Relaxed structures from a DFT study of these cases:
- W on In's site with added H near the interface of amorphous HfO2 on amorphous In3GaZn2O8
- W on In's site near the interface of amorphous HfO2 on amorphous In3GaZn2O8

They can include metastable forms and reference structures, such as a clean host or a free molecule. Learned potentials proposed many of the starting structures, and made any amorphous part.

A periodic cell (Ga10HHf40In29O160WZn20, charge +1, net moment 1 μB), relaxed in r2SCAN:
261
Lattice="11 0 0 0 11 0 0 0 26.6804" pbc="T T T"
In 1.729 9.243 0.237
O 4.356 5.748 0.329
O 5.069 0.029 0.498
Ga 0.836 4.087 0.749
O 3.476 8.26 0.717
O 10.511 5.401 0.925
In 9.635 1.828 0.963
Zn 5.081 1.888 1.078
O 0.411 7.794 1.136
O 7.013 5.294 1.428
Zn 6.898 7.369 1.405
O 7.395 9.669 1.475
O 8.844 7.345 1.565
In 9.58 9.401 1.783
O 0.665 10.254 1.839
In 1.911 0.969 1.877
O 0.589 2.606 1.918
In 4.882 9.507 1.924
O 1.947 5.069 1.97
In 3.657 6.518 2.111
Zn 7.204 0.43 2.267
O 3.575 2.175 2.401
In 8.887 5.268 2.35
Ga 0.731 6.456 2.414
O 9.208 0.413 2.502
O 6.43 2.278 2.514
Zn 5.924 4.12 2.454
O 9.145 3.201 2.782
O 5.394 7.615 2.761
O 3.121 10.428 2.842
Zn 3.018 3.81 3.27
O 2.109 7.36 3.304
O 4.601 5.023 3.464
O 5.761 10.711 3.537
In 1.49 9.285 3.581
O 10.5 5.939 3.675
Zn 4.202 0.85 3.807
O 10.231 9.076 3.862
Zn 7.751 2.415 3.974
In 10.982 3.354 4.002
O 7.884 5.624 4.249
O 0.608 1.278 4.312
In 9.909 0.08 4.552
O 1.837 3.983 4.749
In 5.776 6.572 4.653
In 9.248 7.375 4.698
O 7.289 8.084 4.936
O 7.981 0.676 4.983
In 6.609 9.937 5.302
O 3.462 1.335 5.473
O 3.812 6.913 5.623
O 1.838 9.527 5.601
O 7.037 3.084 5.686
O 9.774 3.681 5.659
Ga 8.079 4.642 5.855
In 1.507 0.998 6.21
In 2.568 5.276 6.19
Ga 3.267 8.516 6.305
O 4.713 9.693 6.332
O 6.291 5.49 6.361
O 9.968 7.89 6.59
O 10.623 10.912 6.564
Zn 5.449 3.594 6.794
Ga 4.241 0.415 6.869
In 7.578 1.417 6.985
Zn 0.464 9.071 7.051
O 7.35 10.345 7.227
O 5.516 1.589 7.425
O 3.798 4.238 7.464
O 8.766 5.3 7.505
O 0.987 5.441 7.496
In 10.563 3.9 7.67
O 2.735 0.247 7.905
O 0.826 2.155 7.917
O 2.348 8.171 7.88
Ga 9.191 7.024 7.967
O 9.048 2.312 8.088
Zn 6.53 5.953 8.187
In 10.282 0.562 8.549
O 6.308 4.103 8.832
O 7.537 7.496 8.803
Zn 1.474 6.677 8.925
O 0.428 9.739 8.99
In 6.916 9.598 9.078
Zn 2.121 1.833 9.345
Zn 5.375 1.276 9.422
O 10.467 7.057 9.358
In 2.616 9.702 9.433
In 4.284 4.402 9.508
O 7.236 1.282 9.717
O 8.913 10.054 9.688
O 4.928 10.364 9.676
In 8 3.353 9.774
O 10.031 4.222 9.808
H 4.027 8.201 9.775
O 3.946 2.403 9.889
O 5.168 6.361 10.066
O 2.733 5.688 10.214
Ga 10.272 8.853 10.216
O 10.374 1.145 10.527
O 1.855 7.949 10.714
O 2.363 0.315 10.764
Ga 9.786 5.877 10.794
O 1.633 2.91 11.143
In 7 7.058 11.095
W 3.752 7.231 11.143
In 8.434 0.566 11.25
O 7.991 5.245 11.176
O 6.676 9.1 11.191
O 9.124 7.648 11.333
In 10.595 2.976 11.601
Ga 5.179 10.11 11.63
Zn 0.748 0.319 11.782
O 8.49 2.68 11.804
In 3.567 1.873 11.938
O 3.722 8.962 11.982
O 10.862 9.551 11.95
O 4.025 4.024 12.113
In 2.018 4.743 12.067
O 5.472 0.879 12.244
O 10.886 5.24 12.163
O 5.311 6.786 12.535
In 1.383 8.319 12.794
Zn 8.023 4.2 12.923
O 2.677 6.583 13.035
O 10.868 1.433 13.132
In 9.152 8.769 13.124
O 8.162 10.677 13.071
Ga 4.913 5.096 13.278
O 2.654 0.967 13.586
O 6.366 4.144 13.804
O 10.735 7.489 13.849
O 5.308 9.882 13.758
O 1.224 3.905 13.928
O 7.719 7.585 13.979
Zn 5.886 8.047 14.014
Hf 6.399 0.468 14.269
Zn 3.43 10.336 14.348
O 9.204 4.559 14.404
Hf 10.971 5.559 14.373
Zn 9.802 0.692 14.665
Hf 1.208 2 14.685
O 2.265 8.738 14.672
O 4.291 5.311 15.02
O 5.197 1.943 15.106
O 8.111 0.449 15.414
Hf 3.162 7.02 15.415
O 0.505 10.918 15.373
O 10.452 2.411 15.639
Zn 8.269 6.699 15.565
O 4.927 7.992 15.694
Hf 5.808 3.911 15.789
O 1.487 5.927 15.791
O 2.467 2.362 16.229
O 9.997 5.947 16.234
O 5.897 10.806 16.22
O 3.143 10.7 16.29
O 7.478 2.814 16.368
Hf 9.269 3.84 16.43
O 6.918 5.478 16.391
Hf 1.379 9.741 16.691
Hf 4.345 1.204 16.869
O 7.672 7.978 17.017
Hf 5.842 8.962 17.227
Hf 7.798 0.928 17.339
O 2.53 7.821 17.286
O 4.636 3.426 17.355
O 10.825 8.29 17.368
O 0.158 4.122 17.572
Hf 0.646 6.402 17.64
O 9.497 10.702 17.664
Hf 2.046 3.324 17.909
O 9.259 2.108 18.225
O 8.64 4.667 18.196
O 5.956 1.298 18.334
Hf 9.068 8.82 18.332
Hf 7.088 6.033 18.357
O 5.338 7.417 18.444
O 4.509 9.931 18.533
O 7.246 10.042 18.54
O 1.306 10.687 18.473
O 3.372 1.882 18.681
O 2.193 5.201 18.7
O 0.907 2.156 19.12
Hf 10.501 0.585 19.23
O 5.992 4.828 19.347
Hf 10.064 3.702 19.427
Hf 3.631 8.174 19.4
Hf 5.246 3.014 19.456
O 10.694 5.894 19.487
O 8.36 7.21 19.483
O 1.517 7.746 19.752
O 10.033 9.499 19.993
Hf 2.512 0.692 20.108
Hf 5.917 10.729 20.054
O 6.839 2.453 20.509
Hf 1.544 5.801 20.633
O 4.528 1.062 20.738
O 9.83 1.966 20.693
O 8.719 4.524 20.715
O 3.646 6.585 20.651
O 2.732 9.731 20.749
O 5.095 9.057 20.919
O 0.642 0.204 21.005
O 0.492 4.016 21.03
O 4.287 3.709 21.139
Hf 9.307 6.365 21.138
Hf 0.715 9.091 21.199
O 7.347 10.683 21.4
O 2.302 1.948 21.722
O 0.114 6.994 21.875
Hf 7.51 3.497 21.995
Hf 0.314 2.166 22.081
O 8.04 7.624 22.089
Hf 4.41 5.509 22.222
O 6.424 5.212 22.384
O 2.27 5.65 22.53
Hf 3.912 9.15 22.604
Hf 4.159 2.173 22.655
Hf 8.216 9.536 22.67
O 1.972 8.574 22.83
O 10.231 9.41 22.796
O 4.199 0.051 23.113
O 8.875 5.375 23.073
O 6.202 2.376 23.251
O 8.92 2.619 23.272
O 4.806 7.378 23.276
O 4.046 4.072 23.628
O 0.605 0.689 23.713
O 0.446 3.274 23.812
Hf 7.275 6.593 23.802
Hf 1.357 6.87 23.825
O 7.282 8.652 24.269
O 8.625 10.926 24.254
Hf 9.73 4.224 24.549
O 3.222 1.86 24.557
Hf 7.538 1.714 24.673
Hf 10.516 10.264 24.689
O 6.146 0.197 24.909
O 10.946 5.915 24.916
O 3.756 9.212 24.858
O 5.773 5.806 24.999
O 2.809 6.308 25.053
Hf 4.138 0.138 25.249
O 0.583 8.508 25.236
Hf 1.173 1.917 25.251
O 8.05 3.519 25.482
O 8.423 6.261 25.486
Hf 3.864 4.318 25.602
Hf 4.495 7.384 25.584
Hf 7.285 9.903 26.071
O 10.845 0.593 26.188
O 10.604 3.139 26.203
O 9.292 9.162 26.22
O 5.305 3.155 26.347
O 2.18 3.503 26.299
Zn 6.765 4.687 26.302
Hf 10.037 7.12 26.363
O 2.384 0.308 26.474
O 7.938 0.97 26.64
O 6.04 8.303 26.562

A periodic cell (Ga10HHf40In29O160WZn20, net moment 2 μB), relaxed in r2SCAN:
261
Lattice="11 0 0 0 11 0 0 0 26.6804" pbc="T T T"
In 1.73 9.238 0.24
O 4.35 5.739 0.318
O 5.074 0.013 0.48
Ga 0.827 4.083 0.743
O 3.481 8.253 0.704
O 10.495 5.388 0.901
In 9.624 1.825 0.961
Zn 5.086 1.875 1.076
O 0.42 7.772 1.117
O 7.007 5.286 1.418
Zn 6.896 7.362 1.399
O 8.844 7.34 1.539
O 7.39 9.668 1.466
In 9.579 9.392 1.782
O 0.665 10.236 1.832
In 1.897 0.963 1.896
O 0.579 2.599 1.899
In 4.877 9.505 1.927
O 1.942 5.064 1.961
In 3.659 6.508 2.106
Zn 7.209 0.408 2.312
In 8.885 5.265 2.342
O 3.573 2.168 2.391
Ga 0.735 6.453 2.414
O 9.21 0.403 2.492
O 6.433 2.265 2.502
Zn 5.934 4.111 2.47
O 5.397 7.61 2.745
O 9.14 3.195 2.768
O 3.12 10.422 2.841
Zn 3.018 3.801 3.273
O 2.114 7.358 3.294
O 4.598 5.019 3.458
O 5.755 10.697 3.542
In 1.491 9.281 3.596
O 10.499 5.927 3.665
Zn 4.204 0.85 3.805
O 10.236 9.063 3.856
Zn 7.754 2.416 3.968
In 10.976 3.351 3.998
O 7.876 5.616 4.234
O 0.62 1.27 4.29
In 9.915 0.071 4.551
O 1.833 3.974 4.748
In 5.772 6.572 4.65
In 9.253 7.369 4.708
O 7.289 8.073 4.943
O 7.982 0.672 4.97
In 6.614 9.928 5.315
O 3.47 1.341 5.471
O 3.813 6.914 5.622
O 1.85 9.525 5.615
O 7.031 3.082 5.674
O 9.77 3.685 5.66
Ga 8.076 4.641 5.845
In 1.509 1.022 6.207
In 2.559 5.279 6.184
Ga 3.277 8.514 6.319
O 6.286 5.478 6.353
O 4.722 9.693 6.356
O 9.977 7.902 6.599
O 10.634 10.924 6.564
Zn 5.438 3.593 6.781
Ga 4.244 0.42 6.868
In 7.582 1.423 6.972
Zn 0.472 9.084 7.054
O 7.368 10.351 7.235
O 5.519 1.596 7.431
O 3.785 4.231 7.458
O 8.757 5.313 7.503
O 0.981 5.451 7.499
In 10.558 3.908 7.673
O 2.739 0.267 7.912
O 0.823 2.166 7.924
O 2.364 8.175 7.901
Ga 9.201 7.033 7.973
O 9.04 2.322 8.097
Zn 6.57 5.944 8.167
In 10.277 0.569 8.547
O 6.303 4.117 8.841
O 7.537 7.497 8.815
Zn 1.478 6.682 8.928
O 0.431 9.747 8.998
In 6.914 9.604 9.081
Zn 2.129 1.843 9.342
Zn 5.37 1.287 9.418
O 10.473 7.061 9.37
In 2.619 9.715 9.433
In 4.277 4.419 9.492
O 7.227 1.289 9.738
O 8.912 10.057 9.7
O 4.923 10.374 9.689
In 7.992 3.354 9.781
O 10.026 4.23 9.817
H 4.037 8.224 9.813
O 3.948 2.42 9.899
O 5.151 6.368 10.095
O 2.724 5.692 10.229
Ga 10.273 8.858 10.22
O 10.371 1.149 10.529
O 1.859 7.958 10.735
O 2.369 0.322 10.773
Ga 9.784 5.882 10.803
In 6.994 7.061 11.087
O 1.631 2.913 11.155
O 7.988 5.249 11.191
W 3.746 7.241 11.162
O 6.673 9.105 11.205
In 8.433 0.568 11.255
O 9.121 7.652 11.341
In 10.592 2.98 11.597
Ga 5.173 10.117 11.632
Zn 0.745 0.323 11.774
O 8.492 2.682 11.818
In 3.565 1.879 11.943
O 3.724 8.971 12.021
O 10.859 9.557 11.96
O 4.016 4.024 12.141
In 2.017 4.748 12.074
O 10.886 5.249 12.176
O 5.469 0.881 12.264
O 5.311 6.788 12.557
In 1.38 8.331 12.807
Zn 8.025 4.206 12.928
O 10.872 1.436 13.134
O 2.665 6.587 13.074
In 9.147 8.772 13.127
O 8.167 10.687 13.084
Ga 4.919 5.097 13.286
O 2.658 0.971 13.598
O 6.37 4.142 13.816
O 5.316 9.886 13.782
O 1.224 3.91 13.942
O 10.734 7.497 13.865
O 7.722 7.593 13.997
Zn 5.888 8.05 14.018
Hf 6.401 0.472 14.27
Zn 3.434 10.336 14.344
O 9.204 4.569 14.414
Hf 10.974 5.566 14.377
Zn 9.799 0.691 14.654
Hf 1.206 2.003 14.683
O 2.259 8.747 14.689
O 4.294 5.308 15.031
O 5.198 1.947 15.117
O 8.113 0.457 15.421
Hf 3.161 7.015 15.407
O 0.5 10.919 15.378
O 10.448 2.409 15.64
Zn 8.275 6.697 15.57
O 4.923 7.99 15.7
Hf 5.807 3.912 15.796
O 1.49 5.928 15.801
O 2.465 2.36 16.232
O 10.002 5.95 16.244
O 5.903 10.812 16.232
O 3.146 10.7 16.292
O 7.478 2.818 16.378
Hf 9.273 3.84 16.43
O 6.916 5.482 16.394
Hf 1.382 9.74 16.684
Hf 4.346 1.204 16.872
O 7.671 7.978 17.02
Hf 5.842 8.963 17.226
Hf 7.796 0.928 17.341
O 2.534 7.819 17.293
O 4.629 3.429 17.361
O 10.827 8.293 17.369
O 0.162 4.119 17.573
Hf 0.651 6.407 17.646
O 9.495 10.701 17.666
Hf 2.05 3.324 17.91
O 9.262 2.107 18.226
O 8.642 4.667 18.195
O 5.955 1.299 18.338
Hf 9.068 8.82 18.331
Hf 7.09 6.034 18.357
O 5.341 7.419 18.447
O 4.508 9.931 18.533
O 7.247 10.041 18.543
O 1.307 10.686 18.472
O 3.372 1.879 18.682
O 2.197 5.2 18.703
O 0.91 2.155 19.119
Hf 10.503 0.583 19.228
O 5.99 4.831 19.344
Hf 10.066 3.699 19.425
Hf 3.626 8.172 19.391
Hf 5.246 3.016 19.457
O 10.694 5.89 19.486
O 8.364 7.209 19.482
O 1.511 7.741 19.746
O 10.031 9.499 19.992
Hf 2.512 0.689 20.106
Hf 5.917 10.728 20.054
O 6.841 2.46 20.506
Hf 1.543 5.797 20.634
O 3.644 6.589 20.649
O 4.529 1.063 20.737
O 9.832 1.962 20.69
O 8.718 4.521 20.707
O 2.733 9.726 20.741
O 5.099 9.059 20.918
O 0.643 0.199 21.003
O 0.492 4.014 21.028
O 4.279 3.71 21.133
Hf 9.308 6.359 21.139
Hf 0.714 9.088 21.196
O 7.35 10.686 21.395
O 2.299 1.946 21.718
O 0.114 6.991 21.872
Hf 7.512 3.501 21.997
Hf 0.312 2.161 22.084
O 8.041 7.62 22.082
Hf 4.408 5.51 22.221
O 6.42 5.213 22.376
O 2.268 5.649 22.526
Hf 3.914 9.146 22.602
Hf 4.157 2.172 22.653
Hf 8.22 9.533 22.661
O 1.973 8.571 22.822
O 10.236 9.403 22.789
O 4.19 0.05 23.105
O 8.869 5.366 23.06
O 6.199 2.374 23.238
O 8.924 2.615 23.263
O 4.81 7.374 23.268
O 4.044 4.07 23.622
O 0.603 0.687 23.708
O 0.448 3.272 23.805
Hf 7.272 6.593 23.799
Hf 1.355 6.871 23.825
O 8.629 10.925 24.235
O 7.283 8.653 24.255
Hf 9.729 4.221 24.547
O 3.22 1.859 24.551
Hf 7.538 1.706 24.662
Hf 10.514 10.258 24.688
O 3.762 9.207 24.846
O 6.143 0.192 24.89
O 10.943 5.911 24.903
O 5.771 5.798 24.991
O 2.809 6.306 25.042
Hf 4.134 0.135 25.245
O 0.585 8.505 25.227
Hf 1.169 1.909 25.253
O 8.037 3.519 25.46
O 8.424 6.255 25.468
Hf 3.859 4.308 25.596
Hf 4.495 7.379 25.584
Hf 7.279 9.905 26.068
O 10.843 0.583 26.182
O 10.594 3.127 26.187
O 9.287 9.159 26.206
O 5.296 3.137 26.331
O 2.167 3.507 26.284
Zn 6.752 4.671 26.301
Hf 10.034 7.117 26.356
O 2.382 0.307 26.467
O 6.051 8.288 26.541
O 7.94 0.966 26.613

A periodic cell (Ga10HHf40In29O160WZn20, charge +3, net moment 1 μB), relaxed in r2SCAN:
261
Lattice="11 0 0 0 11 0 0 0 26.6804" pbc="T T T"
In 1.717 9.255 0.26
O 4.35 5.76 0.358
O 5.052 0.047 0.528
O 3.465 8.276 0.748
Ga 0.837 4.096 0.759
O 10.508 5.408 0.944
In 9.644 1.846 0.955
Zn 5.036 1.912 1.075
O 0.404 7.802 1.157
O 7.002 5.33 1.446
Zn 6.901 7.414 1.432
O 7.404 9.662 1.482
O 8.849 7.354 1.624
In 9.591 9.406 1.792
In 1.889 0.969 1.917
O 0.581 2.623 1.938
In 4.858 9.525 1.946
O 0.672 10.245 1.895
O 1.945 5.079 1.986
In 3.646 6.539 2.134
Zn 7.193 0.477 2.153
O 3.553 2.183 2.414
Zn 5.874 4.154 2.415
In 8.87 5.273 2.36
Ga 0.716 6.457 2.424
O 9.208 0.425 2.473
O 6.404 2.319 2.49
O 9.143 3.219 2.81
O 5.383 7.633 2.781
O 3.108 10.434 2.926
Zn 2.997 3.82 3.262
O 2.088 7.339 3.355
O 4.591 5.034 3.511
O 5.768 10.766 3.499
In 1.503 9.269 3.65
O 10.494 5.917 3.693
Zn 4.21 0.885 3.812
Zn 7.703 2.453 3.932
O 10.243 9.101 3.914
In 10.971 3.406 4.008
O 0.626 1.314 4.321
O 7.887 5.623 4.313
In 9.91 0.141 4.486
In 5.795 6.577 4.658
In 9.224 7.386 4.662
O 1.835 3.988 4.767
O 7.983 0.728 4.927
O 7.276 8.1 4.92
In 6.608 9.964 5.231
O 3.469 1.393 5.485
O 3.857 6.964 5.636
O 7.046 3.128 5.677
O 9.795 3.712 5.721
O 1.803 9.44 5.728
Ga 8.1 4.66 5.927
In 2.588 5.348 6.111
In 1.516 1.022 6.209
O 4.728 9.766 6.311
O 6.308 5.524 6.441
Ga 3.324 8.541 6.406
O 10.575 10.987 6.541
O 9.886 7.803 6.605
Zn 5.414 3.627 6.669
Ga 4.27 0.479 6.863
In 7.638 1.429 6.905
Zn 0.254 9.124 6.936
O 7.401 10.358 7.135
O 5.567 1.653 7.387
O 3.815 4.298 7.423
O 1.04 5.495 7.461
In 10.659 3.93 7.662
O 8.745 5.195 7.675
O 2.773 0.282 7.921
O 0.827 2.155 7.928
Ga 9.129 6.973 8.015
O 2.754 8.073 8.097
O 8.988 2.326 8.179
Zn 6.217 6.114 8.215
In 10.289 0.575 8.55
O 7.491 7.505 8.816
Zn 1.503 6.726 8.88
O 0.462 9.681 8.874
O 6.212 4.038 9.004
In 7.008 9.734 9.027
Zn 2.13 1.778 9.346
Zn 5.753 2.014 9.341
O 10.491 7.077 9.348
H 4.596 0.129 9.417
In 2.545 9.687 9.433
In 4.123 4.416 9.478
In 8.165 3.7 9.64
O 9.018 10.06 9.643
O 7.108 0.834 9.694
O 4.795 10.213 9.656
O 10.217 4.296 9.824
O 3.978 2.366 9.853
O 5.07 6.552 9.933
O 2.664 5.683 10.246
Ga 10.323 8.867 10.195
O 10.437 1.128 10.528
O 1.902 7.988 10.75
O 2.382 0.289 10.775
Ga 9.887 5.954 10.834
In 7.046 7.126 11.044
O 1.666 2.866 11.133
O 8.069 5.325 11.145
O 6.744 9.164 11.1
In 8.471 0.609 11.218
W 3.737 7.138 11.233
O 9.169 7.699 11.336
O 8.458 2.741 11.588
In 10.606 2.967 11.571
O 3.952 8.87 11.697
Ga 5.329 10.169 11.677
Zn 0.795 0.34 11.858
In 3.593 1.857 11.922
O 10.889 9.575 11.941
O 4.055 4.035 12.062
In 2.016 4.658 12.112
O 5.498 0.932 12.247
O 10.927 5.261 12.201
O 5.381 6.744 12.486
In 1.303 8.26 12.801
Zn 8.031 4.161 12.88
O 2.737 6.55 12.867
O 8.149 10.725 13.047
O 10.819 1.472 13.134
In 9.146 8.824 13.127
Ga 4.957 5.067 13.27
O 2.614 0.949 13.546
O 5.279 9.88 13.682
O 6.388 4.093 13.794
O 10.693 7.484 13.868
O 1.228 3.891 13.959
O 7.727 7.614 13.966
Zn 5.894 8.046 14.011
Hf 6.386 0.476 14.312
O 9.208 4.492 14.376
Hf 10.946 5.541 14.392
Zn 3.407 10.359 14.372
O 2.374 8.666 14.544
Zn 9.789 0.677 14.697
Hf 1.188 1.977 14.714
O 4.302 5.331 14.99
O 5.17 1.935 15.11
O 0.505 10.875 15.342
O 8.095 0.408 15.436
Hf 3.193 7.052 15.502
Zn 8.247 6.725 15.569
O 10.444 2.376 15.668
O 4.97 8.005 15.69
Hf 5.8 3.905 15.801
O 1.481 5.966 15.756
O 2.452 2.341 16.239
O 9.966 5.931 16.217
O 5.845 10.78 16.191
O 3.106 10.681 16.288
O 7.465 2.792 16.356
Hf 9.248 3.825 16.437
O 6.92 5.469 16.383
Hf 1.34 9.753 16.763
Hf 4.324 1.189 16.89
O 7.677 7.975 17.032
O 4.62 3.419 17.349
O 2.527 7.869 17.28
Hf 5.852 8.966 17.256
Hf 7.806 0.93 17.367
O 10.818 8.276 17.383
O 0.154 4.129 17.554
Hf 0.619 6.373 17.639
O 9.515 10.707 17.679
Hf 2.042 3.324 17.921
O 9.243 2.119 18.236
O 8.64 4.671 18.19
O 5.952 1.297 18.327
Hf 7.093 6.035 18.363
O 5.328 7.418 18.445
Hf 9.069 8.825 18.358
O 4.514 9.949 18.537
O 7.25 10.056 18.537
O 1.292 10.706 18.495
O 3.364 1.879 18.692
O 2.181 5.217 18.677
O 0.893 2.174 19.129
Hf 10.486 0.6 19.268
O 5.989 4.824 19.331
Hf 10.064 3.717 19.442
Hf 5.245 3.017 19.471
O 10.691 5.906 19.483
O 8.354 7.215 19.496
Hf 3.65 8.194 19.452
O 1.538 7.768 19.773
O 10.033 9.511 20.009
Hf 2.509 0.713 20.147
Hf 5.913 10.745 20.072
O 6.837 2.445 20.513
Hf 1.548 5.82 20.642
O 9.82 1.99 20.709
O 8.708 4.537 20.714
O 3.654 6.573 20.651
O 4.524 1.07 20.754
O 2.73 9.757 20.776
O 5.084 9.063 20.925
O 0.633 0.222 21.026
O 0.489 4.035 21.035
O 4.295 3.712 21.152
Hf 9.303 6.374 21.16
Hf 0.716 9.101 21.224
O 7.351 10.68 21.402
O 2.297 1.968 21.747
O 0.117 7.005 21.875
Hf 7.513 3.496 22.003
Hf 0.307 2.185 22.107
O 8.037 7.631 22.102
Hf 4.411 5.514 22.242
O 6.425 5.211 22.397
O 2.269 5.664 22.537
Hf 3.909 9.161 22.638
Hf 4.162 2.183 22.681
Hf 8.217 9.542 22.686
O 1.972 8.582 22.849
O 10.23 9.417 22.812
O 4.203 0.062 23.134
O 8.875 5.382 23.082
O 6.206 2.38 23.264
O 8.92 2.627 23.287
O 4.808 7.387 23.287
O 4.042 4.077 23.644
O 0.6 0.701 23.73
O 0.451 3.288 23.829
Hf 7.269 6.596 23.815
Hf 1.359 6.876 23.843
O 7.282 8.654 24.282
O 8.621 10.931 24.279
O 3.223 1.864 24.582
Hf 9.728 4.231 24.562
Hf 7.532 1.721 24.693
Hf 10.518 10.269 24.705
O 6.142 0.203 24.938
O 10.943 5.924 24.93
O 3.752 9.217 24.876
O 5.765 5.815 25.016
O 2.809 6.312 25.068
Hf 4.134 0.142 25.275
Hf 1.179 1.923 25.27
O 0.585 8.513 25.254
O 8.056 3.519 25.508
O 8.419 6.263 25.506
Hf 3.861 4.334 25.618
Hf 4.492 7.392 25.608
Hf 7.29 9.893 26.074
O 10.848 0.594 26.21
O 10.61 3.149 26.214
O 9.295 9.158 26.235
O 2.183 3.511 26.318
Zn 6.778 4.708 26.314
O 5.31 3.18 26.363
Hf 10.038 7.122 26.374
O 2.38 0.314 26.507
O 6.033 8.315 26.574
O 7.923 0.976 26.675
